Relaxed structures: Fm-3m Pt(100) on I4/mmm TiGa3(001)

2 cells of Pt(100) on 1 of TiGa3(001), with [010] along [100]; the film is strained by −4.7% and −4.7% in the plane and +6.3% along its normal. The learned potential PET-MAD placed the film on the substrate, for up to three pairs of terminations. DFT then relaxed up to 6 Å on each side of the interface, with the rest of the substrate held and the rest of the film rigid, and the same atoms of each slab alone.

The interface (9 Ga, 12 Pt and 3 Ti atoms), relaxed in r2SCAN+rVV10:
24
Lattice="3.7507 0 0 0 3.7507 0 0 0 38.4" pbc="T T F"
Ga 1.875 0.003 7.586
Ga 0.002 1.879 7.591
Ga 1.88 1.872 9.717
Ti 0.001 3.745 9.831
Ga 1.876 0.001 11.929
Ga 0.003 1.877 11.929
Ga 0.001 0.001 14.123
Ti 1.876 1.876 14.119
Ga 1.876 0.001 16.319
Ga 0.001 1.877 16.319
Ti 0.001 0.002 18.48
Ga 1.876 1.877 18.617
Pt 1.876 0.002 20.461
Pt 0 1.878 20.461
Pt 0 0.003 22.616
Pt 1.876 1.879 22.583
Pt 1.876 0.004 24.671
Pt 0 1.879 24.671
Pt 3.75 0.004 26.752
Pt 1.875 1.879 26.752
Pt 1.872 0.002 28.836
Pt 3.747 1.877 28.836
Pt 3.744 0.001 30.879
Pt 1.869 1.876 30.879

The slab of I4/mmm TiGa3(001) alone (9 Ga and 3 Ti atoms), relaxed in r2SCAN+rVV10:
12
Lattice="3.7507 0 0 0 3.7507 0 0 0 25.6" pbc="T T F"
Ga 1.875 0.003 7.235
Ga 0.002 1.879 7.24
Ga 1.88 1.872 9.366
Ti 0.001 3.745 9.48
Ga 1.876 0.001 11.578
Ga 0.003 1.877 11.578
Ti 1.877 1.874 13.746
Ga 0.001 3.75 13.829
Ga 1.877 0.001 15.992
Ga 0.002 1.876 15.992
Ti 0.001 3.75 18.045
Ga 1.877 1.874 18.41

The strained slab of Fm-3m Pt(100) alone (12 Pt atoms), relaxed in r2SCAN+rVV10:
12
Lattice="3.7507 0 0 0 3.7507 0 0 0 24" pbc="T T F"
Pt 1.874 0.013 6.817
Pt 3.749 1.888 6.817
Pt 0 0.013 8.872
Pt 1.876 1.888 8.872
Pt 1.879 0.013 10.956
Pt 0.003 1.889 10.956
Pt 0.005 0.014 13.035
Pt 1.881 1.889 13.035
Pt 1.878 0.011 15.119
Pt 0.002 1.887 15.119
Pt 3.75 0.011 17.162
Pt 1.875 1.886 17.162

The interface (9 Ga, 12 Pt and 3 Ti atoms), relaxed in r2SCAN+rVV10:
24
Lattice="3.7507 0 0 0 3.7507 0 0 0 38.4" pbc="T T F"
Ga 0.005 3.735 7.54
Ti 1.88 1.864 7.857
Ga 0.003 1.872 9.95
Ga 1.882 3.747 9.949
Ga 1.878 1.871 12.082
Ti 0.001 3.747 12.198
Ga 0.002 1.873 14.324
Ga 1.877 3.748 14.324
Ga 0.002 3.75 16.427
Ti 1.877 1.874 16.52
Ga 1.877 0 18.629
Ga 0.002 1.876 18.629
Pt 0.002 0.001 20.418
Pt 1.877 1.877 20.535
Pt 1.877 0.002 22.615
Pt 0.001 1.877 22.616
Pt 0.002 0.003 24.724
Pt 1.877 1.878 24.668
Pt 1.877 0.002 26.777
Pt 0.002 1.878 26.777
Pt 3.749 0 28.862
Pt 1.874 1.876 28.862
Pt 3.746 1.875 30.904
Pt 1.871 3.75 30.904

The slab of I4/mmm TiGa3(001) alone (9 Ga and 3 Ti atoms), relaxed in r2SCAN+rVV10:
12
Lattice="3.7507 0 0 0 3.7507 0 0 0 25.6" pbc="T T F"
Ga 0.005 3.735 7.239
Ti 1.88 1.864 7.556
Ga 0.003 1.872 9.648
Ga 1.882 3.747 9.647
Ga 1.878 1.871 11.78
Ti 0.001 3.747 11.897
Ga 0.002 1.872 14.053
Ga 1.877 3.747 14.053
Ti 1.876 1.873 16.218
Ga 0.001 3.749 16.228
Ga 0.001 1.874 18.366
Ga 1.877 3.749 18.365
